Relaxed structures from a DFT study of TaCl5 adsorbed on bare β-Ga2O3(010)

They can include metastable forms and reference structures, such as a clean host or a free molecule. Learned potentials proposed many of the starting structures, and made any amorphous part.

A slab (Cl5Ga48O72Ta), relaxed in r2SCAN+rVV10 with the first 40 atoms held:
126
Lattice="11.595 0 0 -2.9132 11.8541 0 0 0 29" pbc="T T F"
O 1.456 0.069 5.014
O 7.253 0.069 5.014
O 1.499 3.641 5.036
O 7.296 3.641 5.036
O 4.134 3.983 5
O 9.931 3.983 5
O -1.263 7.878 5.001
O 4.535 7.878 5.001
O 1.372 8.219 5.035
O 7.17 8.219 5.035
O 1.415 11.791 5.014
O 7.213 11.791 5.014
Ga 1.415 1.8 5.404
Ga 7.213 1.8 5.404
Ga -0.049 4.481 5.366
Ga 5.748 4.481 5.366
Ga 2.92 7.38 5.366
Ga 8.718 7.38 5.366
Ga 1.456 10.06 5.404
Ga 7.253 10.06 5.404
Ga 4.34 0.983 6.488
Ga 10.137 0.983 6.488
Ga 3.006 4.064 6.47
Ga 8.803 4.064 6.47
Ga -0.135 7.796 6.471
Ga 5.663 7.796 6.471
Ga -1.469 10.877 6.488
Ga 4.329 10.877 6.488
O 0.099 5.854 6.574
O 5.896 5.854 6.574
O 2.772 6.006 6.574
O 8.57 6.006 6.574
O 0.068 2.008 6.723
O 5.866 2.008 6.723
O 2.818 2.07 6.684
O 8.616 2.07 6.684
O 0.053 9.79 6.684
O 5.85 9.79 6.684
O 2.803 9.852 6.723
O 8.6 9.852 6.723
O 4.19 4.083 8.045
O 4.479 7.794 8.043
O 4.293 0.005 8.097
O 10.093 0.006 8.091
O 1.558 3.871 8.103
O 7.353 3.885 8.129
O 9.973 4.072 8.06
O -1.323 7.796 8.072
O 1.295 7.987 8.134
O 7.117 7.991 8.138
O -1.41 11.831 8.11
O 4.364 11.836 8.117
Ga 1.335 1.89 8.242
Ga 7.129 1.893 8.245
Ga 0.005 4.905 8.177
Ga 5.804 4.936 8.203
Ga 8.655 6.932 8.204
Ga 2.858 6.956 8.178
Ga 1.545 9.957 8.201
Ga 7.343 9.958 8.269
Ga 3 4.031 9.524
Ga 8.776 4.017 9.548
Ga 5.647 7.873 9.541
Ga 4.324 1.03 9.613
Ga 10.107 1.004 9.61
O 2.778 2.057 9.637
Ga -0.151 7.804 9.565
O 5.895 9.806 9.646
O 0.147 1.832 9.735
O 5.93 1.888 9.721
O 8.555 2.047 9.656
O 0.019 5.909 9.69
O 2.811 5.943 9.674
O 8.651 5.941 9.733
O 5.865 5.975 9.698
O 0.106 9.789 9.691
O 2.754 9.953 9.691
Ga 4.366 10.849 9.665
Ga -1.453 10.858 9.655
O 8.528 10.023 9.78
O 1.517 3.859 11.03
O 4.259 4.015 11.016
O 7.281 3.886 11.117
O 10.024 3.852 11.064
O -1.344 7.915 11.138
O 4.398 7.942 11.058
Ga 1.522 9.958 11.121
O 4.27 0.029 11.197
Ga -0.033 4.863 11.243
O 1.371 7.975 11.171
O 7.208 8.066 11.192
O -1.282 11.817 11.249
O 10.007 0.087 11.252
Ga 1.327 1.897 11.316
Ga 7.013 1.917 11.343
Ga 5.78 5.012 11.311
Ga 2.905 6.878 11.281
Ga 8.682 6.926 11.338
O 4.367 11.82 11.275
Ga 7.47 10.023 11.443
Ga 2.923 4.136 12.336
Ga 10.14 1.522 12.405
Ga 8.687 4.138 12.396
Ga -0.048 7.582 12.449
Ga 5.724 7.811 12.393
Ga 4.277 1.288 12.568
O 2.799 2.329 12.656
O -0.016 5.83 12.737
O 5.853 9.648 12.73
O 2.648 9.997 12.732
Ga -1.322 10.675 12.677
O 0.178 1.952 12.778
O 5.849 2.016 12.76
O 8.572 2.305 12.784
O 2.844 5.852 12.763
O 8.677 5.861 12.798
O 5.788 6.071 12.775
O 0.218 9.559 12.811
Ga 4.408 10.749 12.754
O 8.679 9.991 12.866
Cl 0.27 11.849 14.327
Ta 1.706 9.637 14.387
Cl 3.376 8.088 14.754
Cl 3.87 11.491 14.769
Cl 0.178 7.881 14.939
Cl 1.62 10.191 16.631

A slab (Cl5Ga48O72Ta), relaxed in r2SCAN+rVV10 with the first 40 atoms held:
126
Lattice="11.595 0 0 -2.9132 11.8541 0 0 0 29" pbc="T T F"
O 1.456 0.069 5.014
O 7.253 0.069 5.014
O 1.499 3.641 5.036
O 7.296 3.641 5.036
O 4.134 3.983 5
O 9.931 3.983 5
O -1.263 7.878 5.001
O 4.535 7.878 5.001
O 1.372 8.219 5.035
O 7.17 8.219 5.035
O 1.415 11.791 5.014
O 7.213 11.791 5.014
Ga 1.415 1.8 5.404
Ga 7.213 1.8 5.404
Ga -0.049 4.481 5.366
Ga 5.748 4.481 5.366
Ga 2.92 7.38 5.366
Ga 8.718 7.38 5.366
Ga 1.456 10.06 5.404
Ga 7.253 10.06 5.404
Ga 4.34 0.983 6.488
Ga 10.137 0.983 6.488
Ga 3.006 4.064 6.47
Ga 8.803 4.064 6.47
Ga -0.135 7.796 6.471
Ga 5.663 7.796 6.471
Ga -1.469 10.877 6.488
Ga 4.329 10.877 6.488
O 0.099 5.854 6.574
O 5.896 5.854 6.574
O 2.772 6.006 6.574
O 8.57 6.006 6.574
O 0.068 2.008 6.723
O 5.866 2.008 6.723
O 2.818 2.07 6.684
O 8.616 2.07 6.684
O 0.053 9.79 6.684
O 5.85 9.79 6.684
O 2.803 9.852 6.723
O 8.6 9.852 6.723
O 4.185 4.075 8.047
O -1.331 7.792 8.047
O 4.295 0.017 8.12
O 10.089 0.007 8.09
O 1.562 3.874 8.122
O 7.361 3.881 8.119
O 9.987 4.073 8.057
O 4.48 7.799 8.054
O 1.302 7.987 8.133
O 7.107 7.988 8.124
O 4.365 11.837 8.112
O -1.413 11.852 8.085
Ga 1.331 1.906 8.247
Ga 7.127 1.898 8.246
Ga 0.012 4.915 8.192
Ga 5.805 4.916 8.193
Ga 2.864 6.949 8.188
Ga 8.646 6.931 8.194
Ga 1.549 9.965 8.225
Ga 7.332 9.958 8.244
Ga 3.007 4.027 9.541
Ga 8.801 4.019 9.548
Ga -0.162 7.814 9.525
Ga 5.664 7.844 9.55
Ga 10.113 1.019 9.602
Ga 4.348 10.838 9.645
Ga -1.457 10.855 9.598
Ga 4.324 1.018 9.665
O 0.147 1.853 9.737
O 5.927 1.892 9.723
O 2.773 2.051 9.67
O 8.565 2.065 9.652
O 0.04 5.925 9.708
O 2.812 5.934 9.687
O 5.857 5.945 9.689
O 8.65 5.929 9.71
O 0.1 9.79 9.66
O 5.898 9.81 9.661
O 2.729 9.976 9.746
O 8.525 10.009 9.74
O 4.263 3.997 11.027
O 1.518 3.867 11.1
O 7.3 3.889 11.111
O 10.058 3.904 11.083
O -1.367 7.919 11.068
O 4.406 7.908 11.062
O 7.176 8.003 11.113
O 9.994 0.091 11.232
O 1.432 8.007 11.179
Ga 1.472 9.969 11.204
O -1.317 11.803 11.201
O 4.365 11.844 11.231
O 4.291 0.018 11.266
Ga 1.345 1.888 11.33
Ga 7.012 1.94 11.336
Ga -0.007 4.93 11.307
Ga 5.786 4.993 11.306
Ga 2.915 6.851 11.306
Ga 8.682 6.912 11.312
Ga 7.375 9.994 11.337
Ga 10.157 1.512 12.399
Ga 2.958 4.092 12.376
Ga 8.701 4.144 12.396
Ga -0.024 7.709 12.382
Ga 5.735 7.769 12.386
Ga -1.468 10.48 12.444
O 0.094 9.602 12.64
O 5.883 9.616 12.646
Ga 4.323 1.219 12.7
O 2.834 2.27 12.698
Ga 4.515 10.778 12.672
O 0.191 1.936 12.786
O 5.881 2.018 12.768
O 8.596 2.313 12.776
O 2.874 5.823 12.792
O 8.687 5.872 12.788
O -0.002 5.98 12.775
O 5.813 6.035 12.78
O 8.535 9.917 12.799
O 2.804 9.945 12.95
Cl 0.968 11.769 14.615
Cl 4.397 11.607 14.737
Ta 2.52 9.743 14.818
Cl 4.208 8.187 14.999
Cl 0.888 8.163 15.078
Cl 2.579 10.334 17.049

A slab (Cl5Ga48O72Ta), relaxed in r2SCAN+rVV10 with the first 40 atoms held:
126
Lattice="11.595 0 0 -2.9132 11.8541 0 0 0 29" pbc="T T F"
O 1.456 0.069 5.014
O 7.253 0.069 5.014
O 1.499 3.641 5.036
O 7.296 3.641 5.036
O 4.134 3.983 5
O 9.931 3.983 5
O -1.263 7.878 5.001
O 4.535 7.878 5.001
O 1.372 8.219 5.035
O 7.17 8.219 5.035
O 1.415 11.791 5.014
O 7.213 11.791 5.014
Ga 1.415 1.8 5.404
Ga 7.213 1.8 5.404
Ga -0.049 4.481 5.366
Ga 5.748 4.481 5.366
Ga 2.92 7.38 5.366
Ga 8.718 7.38 5.366
Ga 1.456 10.06 5.404
Ga 7.253 10.06 5.404
Ga 4.34 0.983 6.488
Ga 10.137 0.983 6.488
Ga 3.006 4.064 6.47
Ga 8.803 4.064 6.47
Ga -0.135 7.796 6.471
Ga 5.663 7.796 6.471
Ga -1.469 10.877 6.488
Ga 4.329 10.877 6.488
O 0.099 5.854 6.574
O 5.896 5.854 6.574
O 2.772 6.006 6.574
O 8.57 6.006 6.574
O 0.068 2.008 6.723
O 5.866 2.008 6.723
O 2.818 2.07 6.684
O 8.616 2.07 6.684
O 0.053 9.79 6.684
O 5.85 9.79 6.684
O 2.803 9.852 6.723
O 8.6 9.852 6.723
O 7.296 0.022 8.049
O 9.977 4.064 8.047
O -1.306 7.784 8.042
O 10.092 0.011 8.113
O 7.346 3.883 8.132
O 4.182 4.086 8.1
O 4.5 7.765 8.082
O 1.316 7.987 8.101
O 7.119 7.964 8.106
O -1.428 11.85 8.101
O 4.283 0.066 8.166
Ga 1.346 1.901 8.191
Ga 7.092 1.918 8.24
O 1.582 3.872 8.156
Ga 0.007 4.888 8.178
Ga 5.804 4.947 8.217
Ga 2.863 6.943 8.194
Ga 8.676 6.937 8.184
Ga 1.528 10.001 8.224
Ga 7.342 9.957 8.241
Ga -0.108 7.816 9.514
Ga 5.73 7.838 9.549
Ga 4.355 10.83 9.513
O 0.067 1.922 9.637
Ga 3.033 4.046 9.619
Ga 8.8 4.01 9.551
O 0.099 9.804 9.635
O 5.903 9.773 9.605
Ga -1.449 10.832 9.627
Ga 10.076 0.974 9.669
O 5.941 1.866 9.732
O 8.552 2.036 9.668
O 2.748 2.066 9.727
O 0.117 5.911 9.668
O 8.617 5.909 9.671
O 2.881 5.972 9.744
O 2.743 9.968 9.686
O 8.549 9.955 9.711
Ga 4.333 1.005 9.801
O 5.782 5.925 9.769
O 10.099 3.969 11.027
O -1.346 7.842 11
Ga 1.243 1.885 11.062
O 7.336 3.859 11.116
O 7.214 7.948 11.081
O 1.382 8.037 11.06
O 1.523 0.006 11.189
O 1.532 3.833 11.244
O 4.165 3.969 11.236
O 4.447 8.146 11.196
Ga 1.482 9.978 11.226
O 4.544 11.663 11.152
O 10.152 0.002 11.276
Ga 7.164 1.836 11.285
Ga 0 4.997 11.287
Ga 8.734 6.839 11.285
Ga 2.927 7.038 11.28
O 4.194 0.008 11.356
Ga 5.794 4.871 11.355
Ga 7.547 9.914 11.374
Ga 4.453 10.058 12.119
Ga 8.796 4.066 12.395
Ga -0.053 7.782 12.36
Ga 2.881 4.398 12.537
Ga 5.912 7.667 12.45
O 5.951 1.817 12.616
O 8.69 2.229 12.615
O 0.225 1.882 12.712
O 0.096 6.052 12.742
O 0.105 9.591 12.674
O 8.725 9.793 12.74
O 2.768 10.198 12.678
Ga -1.362 10.693 12.665
Ga 10.07 1.077 12.755
O 8.707 5.812 12.766
O 5.806 5.952 12.804
O 2.926 6.14 12.816
O 6.015 9.494 12.817
Ga 5.249 0.237 12.99
O 2.288 3.284 13.91
Cl 1.983 0.127 14.479
Ta 0.861 2.361 14.507
Cl -0.806 3.95 14.698
Cl 10.308 0.52 14.859
Cl 5.08 0.097 15.136
Cl 1.204 2.211 16.77
